Relaxed structures from a DFT study of an adlayer of Cp on Pt(111)

They can include metastable forms and reference structures, such as a clean host or a free molecule. Learned potentials proposed many of the starting structures, and made any amorphous part.

A slab (C5H5Pt76), relaxed in rev-vdW-DF2 with the first 38 atoms held:
86
Lattice="12.1874 0 0 -6.0937 10.5546 0 0 0 25" pbc="T T F"
Pt 0 0 6
Pt 4.811 0.555 6
Pt 9.622 1.111 6
Pt 2.245 1.667 6
Pt 7.056 2.222 6
Pt -0.321 2.777 6
Pt 4.49 3.333 6
Pt 9.301 3.889 6
Pt 1.924 4.444 6
Pt 6.735 5 6
Pt -0.641 5.555 6
Pt 4.169 6.111 6
Pt -3.207 6.666 6
Pt 1.604 7.222 6
Pt 6.414 7.777 6
Pt -0.962 8.333 6
Pt 3.849 8.888 6
Pt -3.528 9.444 6
Pt 1.283 9.999 6
Pt 3.207 0.37 8.283
Pt 8.018 0.926 8.283
Pt 0.641 1.481 8.283
Pt 5.452 2.037 8.283
Pt 10.263 2.592 8.283
Pt 2.886 3.148 8.283
Pt 7.697 3.703 8.283
Pt 0.321 4.259 8.283
Pt 5.132 4.814 8.283
Pt -2.245 5.37 8.283
Pt 2.566 5.925 8.283
Pt 7.377 6.481 8.283
Pt 0 7.036 8.283
Pt 4.811 7.592 8.283
Pt -2.566 8.147 8.283
Pt 2.245 8.703 8.283
Pt -5.132 9.258 8.283
Pt -0.321 9.814 8.283
Pt 4.49 10.369 8.283
Pt 6.42 0.731 10.531
Pt 11.238 1.29 10.525
Pt 3.852 1.846 10.537
Pt 8.668 2.41 10.531
Pt 1.288 2.954 10.532
Pt 6.105 3.515 10.525
Pt -1.278 4.071 10.537
Pt 3.536 4.627 10.535
Pt 0.962 5.741 10.53
Pt 3.216 7.403 10.537
Pt 0.642 8.513 10.52
Pt 2.9 10.179 10.53
Pt 1.625 0.154 10.591
Pt 8.357 5.212 10.591
Pt 5.789 6.306 10.558
Pt -1.63 6.846 10.59
Pt -4.161 7.959 10.581
Pt 5.471 9.054 10.561
Pt -1.95 9.62 10.588
Pt 12.152 0.047 12.809
Pt 4.859 0.591 12.822
Pt 9.63 1.109 12.831
Pt 2.258 1.712 12.835
Pt 7.085 2.214 12.829
Pt -0.301 2.786 12.839
Pt 4.497 3.333 12.831
Pt 9.328 3.847 12.835
Pt 1.943 4.451 12.831
Pt 6.714 4.942 12.805
Pt -0.585 5.528 12.827
Pt 4.165 6.102 12.832
Pt 1.639 7.216 12.834
Pt -0.856 8.344 12.796
Pt 3.844 8.898 12.835
Pt 1.314 10.006 12.831
Pt 6.382 7.768 12.909
Pt -3.159 6.624 13.002
Pt -3.498 9.495 12.998
C 7.046 7.845 14.904
C 8.08 6.775 14.989
C -2.803 7.375 15.027
C -2.977 8.848 15.026
C -4.385 9.127 14.988
H 7.851 5.777 15.364
H -1.912 6.9 15.438
H -2.222 9.519 15.436
H -4.841 10.045 15.361
H 6.144 7.739 15.519

A slab (C5H5Pt76), relaxed in rev-vdW-DF2 with the first 38 atoms held:
86
Lattice="12.1874 0 0 -6.0937 10.5546 0 0 0 25" pbc="T T F"
Pt 0 0 6
Pt 4.811 0.555 6
Pt 9.622 1.111 6
Pt 2.245 1.667 6
Pt 7.056 2.222 6
Pt -0.321 2.777 6
Pt 4.49 3.333 6
Pt 9.301 3.889 6
Pt 1.924 4.444 6
Pt 6.735 5 6
Pt -0.641 5.555 6
Pt 4.169 6.111 6
Pt -3.207 6.666 6
Pt 1.604 7.222 6
Pt 6.414 7.777 6
Pt -0.962 8.333 6
Pt 3.849 8.888 6
Pt -3.528 9.444 6
Pt 1.283 9.999 6
Pt 3.207 0.37 8.283
Pt 8.018 0.926 8.283
Pt 0.641 1.481 8.283
Pt 5.452 2.037 8.283
Pt 10.263 2.592 8.283
Pt 2.886 3.148 8.283
Pt 7.697 3.703 8.283
Pt 0.321 4.259 8.283
Pt 5.132 4.814 8.283
Pt -2.245 5.37 8.283
Pt 2.566 5.925 8.283
Pt 7.377 6.481 8.283
Pt 0 7.036 8.283
Pt 4.811 7.592 8.283
Pt -2.566 8.147 8.283
Pt 2.245 8.703 8.283
Pt -5.132 9.258 8.283
Pt -0.321 9.814 8.283
Pt 4.49 10.369 8.283
Pt 1.621 0.192 10.532
Pt 11.249 1.305 10.524
Pt 8.671 2.411 10.535
Pt 1.32 2.967 10.537
Pt 6.091 3.517 10.527
Pt -1.263 4.08 10.525
Pt 3.535 4.62 10.54
Pt 8.334 5.184 10.529
Pt 5.752 6.303 10.536
Pt -1.595 6.856 10.537
Pt -4.17 7.962 10.532
Pt 5.452 9.081 10.521
Pt 6.428 0.723 10.601
Pt 3.9 1.806 10.605
Pt 0.984 5.77 10.58
Pt 3.171 7.413 10.59
Pt 0.65 8.537 10.582
Pt -1.911 9.627 10.554
Pt 2.877 10.195 10.569
Pt 0.043 0.029 12.832
Pt 9.734 1.189 12.824
Pt 2.281 1.674 12.847
Pt 7.079 2.323 12.805
Pt -0.268 2.806 12.827
Pt 4.504 3.342 12.842
Pt 9.326 3.918 12.829
Pt 1.951 4.46 12.843
Pt 6.728 5.025 12.829
Pt -0.638 5.531 12.819
Pt 4.16 6.126 12.839
Pt -3.248 6.649 12.823
Pt 6.417 7.783 12.827
Pt -1.049 8.276 12.829
Pt 3.938 8.9 12.806
Pt -3.558 9.451 12.819
Pt 4.837 0.478 13.039
Pt 1.53 7.287 13.027
Pt 1.449 10.146 12.954
C -0.596 8.599 14.826
C 0.842 8.139 14.904
C -0.632 10.107 14.909
C 1.637 9.377 15.013
C 0.779 10.522 15.018
H 7.175 0.956 15.366
H -1.333 8.045 15.418
H 2.671 9.389 15.361
H 4.721 0.012 15.576
H 1.076 7.301 15.575

A slab (C10H10Pt76), relaxed in rev-vdW-DF2 with the first 38 atoms held:
96
Lattice="12.1874 0 0 -6.0937 10.5546 0 0 0 25" pbc="T T F"
Pt 0 0 6
Pt 4.811 0.555 6
Pt 9.622 1.111 6
Pt 2.245 1.667 6
Pt 7.056 2.222 6
Pt -0.321 2.777 6
Pt 4.49 3.333 6
Pt 9.301 3.889 6
Pt 1.924 4.444 6
Pt 6.735 5 6
Pt -0.641 5.555 6
Pt 4.169 6.111 6
Pt -3.207 6.666 6
Pt 1.604 7.222 6
Pt 6.414 7.777 6
Pt -0.962 8.333 6
Pt 3.849 8.888 6
Pt -3.528 9.444 6
Pt 1.283 9.999 6
Pt 3.207 0.37 8.283
Pt 8.018 0.926 8.283
Pt 0.641 1.481 8.283
Pt 5.452 2.037 8.283
Pt 10.263 2.592 8.283
Pt 2.886 3.148 8.283
Pt 7.697 3.703 8.283
Pt 0.321 4.259 8.283
Pt 5.132 4.814 8.283
Pt -2.245 5.37 8.283
Pt 2.566 5.925 8.283
Pt 7.377 6.481 8.283
Pt 0 7.036 8.283
Pt 4.811 7.592 8.283
Pt -2.566 8.147 8.283
Pt 2.245 8.703 8.283
Pt -5.132 9.258 8.283
Pt -0.321 9.814 8.283
Pt 4.49 10.369 8.283
Pt 1.625 0.159 10.523
Pt 11.235 1.279 10.517
Pt 3.868 1.832 10.514
Pt 1.295 2.956 10.514
Pt 6.107 3.506 10.543
Pt -1.294 4.063 10.548
Pt 3.53 4.625 10.526
Pt 0.967 5.755 10.533
Pt 5.775 6.283 10.528
Pt 3.182 7.405 10.541
Pt 5.457 9.06 10.507
Pt 6.469 0.766 10.645
Pt 8.669 2.424 10.605
Pt 8.359 5.169 10.572
Pt -1.615 6.876 10.631
Pt -4.145 7.922 10.574
Pt 0.63 8.537 10.578
Pt -1.891 9.605 10.591
Pt 2.855 10.179 10.571
Pt 4.778 0.622 12.806
Pt 9.719 1.042 12.801
Pt 2.267 1.65 12.823
Pt -0.215 2.712 12.822
Pt 4.449 3.342 12.815
Pt 1.945 4.408 12.832
Pt 6.623 5.048 12.82
Pt -0.571 5.497 12.764
Pt 4.132 6.122 12.821
Pt 6.4 7.799 12.818
Pt 3.905 8.869 12.788
Pt -3.554 9.437 12.834
Pt -6.049 10.533 12.83
Pt 1.62 7.199 12.887
Pt 7.042 2.364 13.032
Pt 9.47 3.781 12.959
Pt -3.302 6.569 13.017
Pt -1.025 8.299 13.01
Pt 1.303 10.09 13.007
C 7.134 4.855 14.821
C 7.418 3.373 14.909
C 8.442 5.614 14.901
C 1.231 7.728 14.887
C 8.886 3.268 15.019
C 9.482 4.567 15.009
C -0.259 7.76 14.984
C -0.705 9.124 15.026
C 1.656 9.154 14.976
C 0.493 9.996 15.024
H 2.642 9.438 15.347
H 9.396 2.367 15.364
H -1.691 4.76 15.36
H 6.295 5.241 15.411
H -0.825 6.92 15.384
H -1.659 9.456 15.436
H 6.563 0.44 15.459
H 1.768 6.994 15.499
H 6.791 2.787 15.596
H -3.703 6.469 15.591

A slab (C10H10Pt76), relaxed in rev-vdW-DF2 with the first 38 atoms held:
96
Lattice="12.1874 0 0 -6.0937 10.5546 0 0 0 25" pbc="T T F"
Pt 0 0 6
Pt 4.811 0.555 6
Pt 9.622 1.111 6
Pt 2.245 1.667 6
Pt 7.056 2.222 6
Pt -0.321 2.777 6
Pt 4.49 3.333 6
Pt 9.301 3.889 6
Pt 1.924 4.444 6
Pt 6.735 5 6
Pt -0.641 5.555 6
Pt 4.169 6.111 6
Pt -3.207 6.666 6
Pt 1.604 7.222 6
Pt 6.414 7.777 6
Pt -0.962 8.333 6
Pt 3.849 8.888 6
Pt -3.528 9.444 6
Pt 1.283 9.999 6
Pt 3.207 0.37 8.283
Pt 8.018 0.926 8.283
Pt 0.641 1.481 8.283
Pt 5.452 2.037 8.283
Pt 10.263 2.592 8.283
Pt 2.886 3.148 8.283
Pt 7.697 3.703 8.283
Pt 0.321 4.259 8.283
Pt 5.132 4.814 8.283
Pt -2.245 5.37 8.283
Pt 2.566 5.925 8.283
Pt 7.377 6.481 8.283
Pt 0 7.036 8.283
Pt 4.811 7.592 8.283
Pt -2.566 8.147 8.283
Pt 2.245 8.703 8.283
Pt -5.132 9.258 8.283
Pt -0.321 9.814 8.283
Pt 4.49 10.369 8.283
Pt 1.604 0.17 10.512
Pt 3.863 1.844 10.522
Pt 1.277 2.955 10.519
Pt 6.101 3.523 10.538
Pt 3.526 4.625 10.525
Pt 0.96 5.739 10.5
Pt -1.921 9.624 10.528
Pt 6.446 0.709 10.566
Pt 11.208 1.288 10.556
Pt 8.68 2.417 10.603
Pt -1.319 4.06 10.583
Pt 8.339 5.175 10.573
Pt 5.784 6.274 10.552
Pt -1.63 6.841 10.572
Pt 3.234 7.429 10.573
Pt -4.152 7.931 10.573
Pt 0.665 8.536 10.573
Pt 5.43 9.067 10.567
Pt 2.892 10.185 10.574
Pt 0.075 0.015 12.804
Pt 4.778 0.563 12.833
Pt 2.263 1.666 12.825
Pt 6.988 2.222 12.772
Pt -0.255 2.752 12.821
Pt 4.462 3.312 12.834
Pt 1.941 4.411 12.83
Pt -0.564 5.54 12.784
Pt 4.165 6.054 12.823
Pt 1.599 7.136 12.786
Pt 6.411 7.798 12.794
Pt -0.961 8.341 12.798
Pt -3.51 9.475 12.832
Pt 9.662 1.107 12.909
Pt 6.692 4.995 12.903
Pt 9.337 3.863 13.003
Pt -3.187 6.705 12.991
Pt 3.877 8.83 12.99
Pt 1.25 9.986 13.002
C 9.402 0.488 14.903
C 7.357 5.083 14.898
C 7.95 0.146 14.99
C 8.393 4.015 14.982
C -2.489 4.613 15.029
C -2.664 6.084 15.025
C 8.116 6.364 14.982
C 3.056 8.669 15.025
C 1.705 9.273 15.026
C 4.018 9.732 14.984
H 7.662 7.286 15.347
H 7.2 0.842 15.369
H 8.155 3.024 15.367
H -1.595 4.14 15.438
H -1.908 6.759 15.427
H 3.244 7.668 15.415
H 0.836 8.751 15.427
H 5.042 9.656 15.352
H 9.784 1.296 15.541
H 6.46 4.973 15.52

A slab (C10H10Pt76), relaxed in rev-vdW-DF2 with the first 38 atoms held:
96
Lattice="12.1874 0 0 -6.0937 10.5546 0 0 0 25" pbc="T T F"
Pt 0 0 6
Pt 4.811 0.555 6
Pt 9.622 1.111 6
Pt 2.245 1.667 6
Pt 7.056 2.222 6
Pt -0.321 2.777 6
Pt 4.49 3.333 6
Pt 9.301 3.889 6
Pt 1.924 4.444 6
Pt 6.735 5 6
Pt -0.641 5.555 6
Pt 4.169 6.111 6
Pt -3.207 6.666 6
Pt 1.604 7.222 6
Pt 6.414 7.777 6
Pt -0.962 8.333 6
Pt 3.849 8.888 6
Pt -3.528 9.444 6
Pt 1.283 9.999 6
Pt 3.207 0.37 8.283
Pt 8.018 0.926 8.283
Pt 0.641 1.481 8.283
Pt 5.452 2.037 8.283
Pt 10.263 2.592 8.283
Pt 2.886 3.148 8.283
Pt 7.697 3.703 8.283
Pt 0.321 4.259 8.283
Pt 5.132 4.814 8.283
Pt -2.245 5.37 8.283
Pt 2.566 5.925 8.283
Pt 7.377 6.481 8.283
Pt 0 7.036 8.283
Pt 4.811 7.592 8.283
Pt -2.566 8.147 8.283
Pt 2.245 8.703 8.283
Pt -5.132 9.258 8.283
Pt -0.321 9.814 8.283
Pt 4.49 10.369 8.283
Pt 11.214 1.284 10.539
Pt 3.857 1.842 10.522
Pt 8.671 2.391 10.548
Pt 1.282 2.945 10.522
Pt 6.101 3.508 10.507
Pt -1.286 4.063 10.53
Pt 3.529 4.627 10.523
Pt 0.96 5.741 10.509
Pt 1.62 0.149 10.564
Pt 6.438 0.702 10.574
Pt 8.347 5.207 10.581
Pt 5.779 6.306 10.552
Pt -1.634 6.839 10.568
Pt 3.225 7.43 10.585
Pt -4.175 7.96 10.572
Pt 0.659 8.537 10.557
Pt 5.433 9.049 10.607
Pt -1.955 9.618 10.579
Pt 2.897 10.174 10.573
Pt 0.025 0.058 12.771
Pt 4.81 0.6 12.818
Pt 2.258 1.702 12.83
Pt 7.042 2.266 12.796
Pt -0.291 2.784 12.834
Pt 4.48 3.319 12.831
Pt 9.316 3.86 12.83
Pt 1.933 4.417 12.827
Pt 6.698 4.946 12.803
Pt -0.61 5.498 12.818
Pt 4.164 6.041 12.825
Pt 1.593 7.118 12.793
Pt -0.907 8.303 12.765
Pt 9.64 1.143 12.895
Pt 6.405 7.734 12.91
Pt -3.171 6.602 12.99
Pt 3.863 8.843 13.008
Pt -3.497 9.473 12.998
Pt 1.245 10.001 12.993
C 9.363 0.548 14.896
C 7.073 7.811 14.904
C 7.917 0.196 14.982
C 8.113 6.745 14.988
C -2.774 7.35 15.019
C 3.036 8.726 15.033
C -2.952 8.82 15.021
C -4.359 9.097 14.988
C 1.68 9.323 15.027
C 3.988 9.8 14.983
H 7.169 0.904 15.341
H 7.887 5.746 15.361
H -1.876 6.87 15.41
H 3.228 7.735 15.446
H 0.817 8.793 15.43
H -2.198 9.498 15.422
H 5.005 9.74 15.369
H -4.803 10.018 15.368
H 9.727 1.38 15.51
H 6.185 7.689 15.538

A slab (C10H10Pt76), relaxed in rev-vdW-DF2 with the first 38 atoms held:
96
Lattice="12.1874 0 0 -6.0937 10.5546 0 0 0 25" pbc="T T F"
Pt 0 0 6
Pt 4.811 0.555 6
Pt 9.622 1.111 6
Pt 2.245 1.667 6
Pt 7.056 2.222 6
Pt -0.321 2.777 6
Pt 4.49 3.333 6
Pt 9.301 3.889 6
Pt 1.924 4.444 6
Pt 6.735 5 6
Pt -0.641 5.555 6
Pt 4.169 6.111 6
Pt -3.207 6.666 6
Pt 1.604 7.222 6
Pt 6.414 7.777 6
Pt -0.962 8.333 6
Pt 3.849 8.888 6
Pt -3.528 9.444 6
Pt 1.283 9.999 6
Pt 3.207 0.37 8.283
Pt 8.018 0.926 8.283
Pt 0.641 1.481 8.283
Pt 5.452 2.037 8.283
Pt 10.263 2.592 8.283
Pt 2.886 3.148 8.283
Pt 7.697 3.703 8.283
Pt 0.321 4.259 8.283
Pt 5.132 4.814 8.283
Pt -2.245 5.37 8.283
Pt 2.566 5.925 8.283
Pt 7.377 6.481 8.283
Pt 0 7.036 8.283
Pt 4.811 7.592 8.283
Pt -2.566 8.147 8.283
Pt 2.245 8.703 8.283
Pt -5.132 9.258 8.283
Pt -0.321 9.814 8.283
Pt 4.49 10.369 8.283
Pt 6.408 0.733 10.52
Pt 3.846 1.856 10.502
Pt 0.97 5.739 10.524
Pt -1.614 6.836 10.511
Pt 0.646 8.505 10.516
Pt -1.947 9.621 10.524
Pt 2.894 10.178 10.52
Pt 1.562 0.178 10.584
Pt 11.226 1.305 10.571
Pt 8.665 2.399 10.551
Pt 1.269 2.967 10.556
Pt 6.125 3.544 10.575
Pt -1.286 4.053 10.591
Pt 3.571 4.659 10.561
Pt 5.809 6.293 10.579
Pt 3.249 7.378 10.566
Pt -4.182 7.943 10.559
Pt 5.48 9.081 10.592
Pt 8.35 5.13 10.657
Pt 4.802 0.524 12.822
Pt 9.528 1.044 12.828
Pt 2.309 1.64 12.796
Pt 7.026 2.154 12.811
Pt 4.495 3.26 12.784
Pt 1.989 4.486 12.794
Pt -0.612 5.622 12.802
Pt -3.135 6.678 12.815
Pt 1.588 7.245 12.829
Pt -0.963 8.337 12.822
Pt 3.804 8.902 12.786
Pt -3.513 9.447 12.834
Pt 1.227 9.96 12.824
Pt -0.176 2.889 12.945
Pt 6.453 7.829 12.915
Pt 12.107 0.067 13.016
Pt 9.357 3.767 13.043
Pt 6.815 4.949 13.018
Pt 4.171 6.124 12.989
C 9.99 1.349 14.826
C 11.431 0.884 14.901
C 9.959 2.86 14.916
C 6.202 7.2 14.907
C 0.039 2.122 15.011
C -0.814 3.268 15.02
C 5.962 4.824 15.035
C 4.609 5.424 15.025
C 6.92 5.894 14.995
C 4.755 6.851 14.987
H 1.079 2.129 15.34
H 4.004 7.554 15.35
H 9.254 0.798 15.423
H 6.149 3.829 15.441
H -0.504 4.259 15.354
H 3.738 4.897 15.417
H 7.939 5.828 15.378
H 6.57 8.02 15.536
H 11.661 0.057 15.588
H 9.232 3.31 15.608

A slab (C15H15Pt76), relaxed in rev-vdW-DF2 with the first 38 atoms held:
106
Lattice="12.1874 0 0 -6.0937 10.5546 0 0 0 25" pbc="T T F"
Pt 0 0 6
Pt 4.811 0.555 6
Pt 9.622 1.111 6
Pt 2.245 1.667 6
Pt 7.056 2.222 6
Pt -0.321 2.777 6
Pt 4.49 3.333 6
Pt 9.301 3.889 6
Pt 1.924 4.444 6
Pt 6.735 5 6
Pt -0.641 5.555 6
Pt 4.169 6.111 6
Pt -3.207 6.666 6
Pt 1.604 7.222 6
Pt 6.414 7.777 6
Pt -0.962 8.333 6
Pt 3.849 8.888 6
Pt -3.528 9.444 6
Pt 1.283 9.999 6
Pt 3.207 0.37 8.283
Pt 8.018 0.926 8.283
Pt 0.641 1.481 8.283
Pt 5.452 2.037 8.283
Pt 10.263 2.592 8.283
Pt 2.886 3.148 8.283
Pt 7.697 3.703 8.283
Pt 0.321 4.259 8.283
Pt 5.132 4.814 8.283
Pt -2.245 5.37 8.283
Pt 2.566 5.925 8.283
Pt 7.377 6.481 8.283
Pt 0 7.036 8.283
Pt 4.811 7.592 8.283
Pt -2.566 8.147 8.283
Pt 2.245 8.703 8.283
Pt -5.132 9.258 8.283
Pt -0.321 9.814 8.283
Pt 4.49 10.369 8.283
Pt 6.062 3.518 10.538
Pt 8.332 5.161 10.498
Pt 5.762 6.308 10.496
Pt -1.59 6.816 10.54
Pt -4.149 7.961 10.497
Pt 5.475 9.097 10.542
Pt 1.651 0.217 10.567
Pt 6.385 0.748 10.571
Pt 11.215 1.294 10.565
Pt 3.859 1.836 10.563
Pt 8.604 2.361 10.605
Pt -1.268 4.013 10.566
Pt 3.476 4.647 10.571
Pt 0.97 5.75 10.566
Pt 3.202 7.478 10.605
Pt 0.646 8.481 10.577
Pt -1.858 9.595 10.604
Pt 2.918 10.203 10.572
Pt 1.289 2.959 10.65
Pt 1.293 9.999 12.72
Pt 4.427 3.499 12.822
Pt 9.162 3.911 12.792
Pt 6.706 5.05 12.802
Pt -0.752 5.407 12.824
Pt 4.263 6.219 12.792
Pt -3.237 6.61 12.804
Pt 6.483 7.771 12.804
Pt -3.473 9.309 12.795
Pt -5.908 10.522 12.821
Pt 4.835 0.297 12.994
Pt 9.408 1.225 12.996
Pt 2.395 1.72 12.98
Pt 6.831 2.294 13.025
Pt -0.329 2.623 12.979
Pt 1.809 4.533 12.981
Pt 1.814 7.359 12.994
Pt -0.912 8.086 13.034
Pt 4.035 9.043 13.034
C 11.869 0.233 14.82
C 4.461 2.924 14.819
C -0.272 5.719 14.821
C -0.658 1.708 14.889
C 3.355 1.89 14.889
C 5.795 2.219 14.915
C 1.175 5.273 14.89
C -0.322 7.227 14.919
C 4.497 9.987 14.916
C 9.514 0.437 15.039
C 4.05 0.592 15.027
C 5.465 0.784 15.041
C 10.058 1.759 15.024
C 1.957 6.52 15.025
C 1.087 7.653 15.04
H 6.173 0.043 15.413
H 8.519 0.196 15.414
H 9.529 2.644 15.38
H 4.339 3.831 15.426
H -0.998 5.162 15.427
H 2.99 6.534 15.377
H 1.38 8.635 15.414
H -2.544 10.244 15.381
H -5.565 10.439 15.424
H 2.516 2.092 15.571
H -0.063 2.332 15.572
H 6.544 2.651 15.593
H 1.416 4.444 15.571
H -1.067 7.662 15.6
H 4.496 9.124 15.597

A slab (C15H15Pt76), relaxed in rev-vdW-DF2 with the first 38 atoms held:
106
Lattice="12.1874 0 0 -6.0937 10.5546 0 0 0 25" pbc="T T F"
Pt 0 0 6
Pt 4.811 0.555 6
Pt 9.622 1.111 6
Pt 2.245 1.667 6
Pt 7.056 2.222 6
Pt -0.321 2.777 6
Pt 4.49 3.333 6
Pt 9.301 3.889 6
Pt 1.924 4.444 6
Pt 6.735 5 6
Pt -0.641 5.555 6
Pt 4.169 6.111 6
Pt -3.207 6.666 6
Pt 1.604 7.222 6
Pt 6.414 7.777 6
Pt -0.962 8.333 6
Pt 3.849 8.888 6
Pt -3.528 9.444 6
Pt 1.283 9.999 6
Pt 3.207 0.37 8.283
Pt 8.018 0.926 8.283
Pt 0.641 1.481 8.283
Pt 5.452 2.037 8.283
Pt 10.263 2.592 8.283
Pt 2.886 3.148 8.283
Pt 7.697 3.703 8.283
Pt 0.321 4.259 8.283
Pt 5.132 4.814 8.283
Pt -2.245 5.37 8.283
Pt 2.566 5.925 8.283
Pt 7.377 6.481 8.283
Pt 0 7.036 8.283
Pt 4.811 7.592 8.283
Pt -2.566 8.147 8.283
Pt 2.245 8.703 8.283
Pt -5.132 9.258 8.283
Pt -0.321 9.814 8.283
Pt 4.49 10.369 8.283
Pt 3.864 1.834 10.533
Pt 8.661 2.396 10.535
Pt 1.267 2.965 10.529
Pt 3.559 4.663 10.542
Pt 0.967 5.744 10.515
Pt -1.606 6.859 10.521
Pt 0.624 8.505 10.528
Pt 2.888 10.183 10.503
Pt 1.583 0.148 10.639
Pt 6.371 0.731 10.561
Pt 11.236 1.301 10.558
Pt 6.122 3.555 10.56
Pt -1.289 4.053 10.582
Pt 8.348 5.136 10.62
Pt 5.812 6.305 10.571
Pt 3.246 7.386 10.559
Pt -4.17 7.978 10.605
Pt 5.479 9.085 10.593
Pt -1.953 9.631 10.569
Pt 9.53 1.067 12.816
Pt 2.265 1.742 12.751
Pt 7.051 2.196 12.79
Pt 4.494 3.325 12.754
Pt 1.967 4.508 12.796
Pt -0.604 5.608 12.793
Pt -3.145 6.609 12.77
Pt 1.606 7.236 12.826
Pt 3.808 8.912 12.79
Pt 1.286 9.96 12.778
Pt -0.202 2.902 12.947
Pt 6.408 7.813 12.919
Pt -0.941 8.312 12.873
Pt 12.063 0.093 13.017
Pt 4.819 0.58 12.992
Pt 9.348 3.778 13.036
Pt 6.797 4.964 13.017
Pt 4.151 6.137 12.984
Pt -3.591 9.479 13.024
C 9.958 1.369 14.821
C 11.399 0.903 14.905
C 9.921 2.881 14.917
C 6.153 7.189 14.913
C -1.302 8.822 14.884
C 4.021 0.524 15.038
C 0.002 2.148 15.017
C -0.853 3.289 15.026
C 5.931 4.809 15.03
C 4.575 5.398 15.022
C 6.882 5.886 14.997
C 4.708 6.825 14.991
C -2.788 8.831 14.982
C -3.258 10.187 15.045
C -0.899 10.255 14.977
H 6.18 0.002 15.331
H 1.043 2.173 15.345
H 9.222 0.813 15.415
H 3.991 1.535 15.444
H 6.13 3.813 15.427
H -0.543 4.284 15.352
H 3.702 4.863 15.395
H 7.899 5.811 15.386
H 3.952 7.523 15.354
H -3.338 7.969 15.357
H -0.749 8.093 15.487
H -4.205 10.49 15.492
H 11.614 0.083 15.606
H 9.192 3.327 15.608
H 6.497 8.008 15.56

A slab (C15H15Pt76), relaxed in rev-vdW-DF2 with the first 38 atoms held:
106
Lattice="12.1874 0 0 -6.0937 10.5546 0 0 0 25" pbc="T T F"
Pt 0 0 6
Pt 4.811 0.555 6
Pt 9.622 1.111 6
Pt 2.245 1.667 6
Pt 7.056 2.222 6
Pt -0.321 2.777 6
Pt 4.49 3.333 6
Pt 9.301 3.889 6
Pt 1.924 4.444 6
Pt 6.735 5 6
Pt -0.641 5.555 6
Pt 4.169 6.111 6
Pt -3.207 6.666 6
Pt 1.604 7.222 6
Pt 6.414 7.777 6
Pt -0.962 8.333 6
Pt 3.849 8.888 6
Pt -3.528 9.444 6
Pt 1.283 9.999 6
Pt 3.207 0.37 8.283
Pt 8.018 0.926 8.283
Pt 0.641 1.481 8.283
Pt 5.452 2.037 8.283
Pt 10.263 2.592 8.283
Pt 2.886 3.148 8.283
Pt 7.697 3.703 8.283
Pt 0.321 4.259 8.283
Pt 5.132 4.814 8.283
Pt -2.245 5.37 8.283
Pt 2.566 5.925 8.283
Pt 7.377 6.481 8.283
Pt 0 7.036 8.283
Pt 4.811 7.592 8.283
Pt -2.566 8.147 8.283
Pt 2.245 8.703 8.283
Pt -5.132 9.258 8.283
Pt -0.321 9.814 8.283
Pt 4.49 10.369 8.283
Pt 8.676 2.391 10.533
Pt 1.281 2.953 10.534
Pt 3.562 4.629 10.525
Pt 0.974 5.74 10.511
Pt -1.603 6.865 10.515
Pt 3.233 7.403 10.509
Pt 0.615 8.512 10.52
Pt 2.902 10.181 10.505
Pt 1.603 0.161 10.646
Pt 6.379 0.733 10.555
Pt 11.253 1.288 10.561
Pt 3.91 1.888 10.605
Pt 6.115 3.55 10.594
Pt -1.271 4.047 10.577
Pt 8.369 5.135 10.595
Pt 5.83 6.294 10.567
Pt -4.177 7.988 10.633
Pt 5.496 9.069 10.618
Pt -1.956 9.656 10.572
Pt 9.569 1.038 12.819
Pt 2.319 1.762 12.763
Pt 7.095 2.163 12.773
Pt 1.976 4.525 12.795
Pt -0.59 5.604 12.792
Pt 4.11 6.174 12.804
Pt -3.12 6.622 12.761
Pt 1.6 7.251 12.812
Pt 3.824 8.881 12.808
Pt 1.295 9.96 12.765
Pt -0.151 2.88 12.943
Pt -0.942 8.324 12.861
Pt 12.087 0.05 13.018
Pt 4.827 0.625 13.002
Pt 4.532 3.495 13.027
Pt 9.437 3.746 13.028
Pt 6.957 4.908 12.978
Pt 6.351 7.694 13.027
Pt -3.61 9.446 13.034
C 10.006 1.35 14.822
C 4.595 5.981 14.812
C 11.443 0.871 14.906
C 9.986 2.862 14.918
C 4.878 4.498 14.907
C 5.904 6.743 14.906
C -1.305 8.822 14.874
C 4.03 0.527 15.034
C 0.059 2.107 15.013
C -0.784 3.257 15.027
C 6.345 4.395 15.031
C 6.942 5.693 15.023
C -2.791 8.837 14.985
C -3.253 10.195 15.045
C -0.893 10.252 14.97
H 1.1 2.123 15.337
H 0.093 10.544 15.331
H 9.267 0.801 15.418
H 6.845 3.488 15.373
H -0.465 4.248 15.354
H 7.955 5.89 15.378
H 3.75 6.367 15.393
H -3.347 7.985 15.374
H 4.007 1.529 15.464
H -0.751 8.089 15.473
H -4.196 10.5 15.498
H 11.653 0.047 15.604
H 9.265 3.32 15.61
H 4.249 3.914 15.593
H 5.94 7.586 15.612
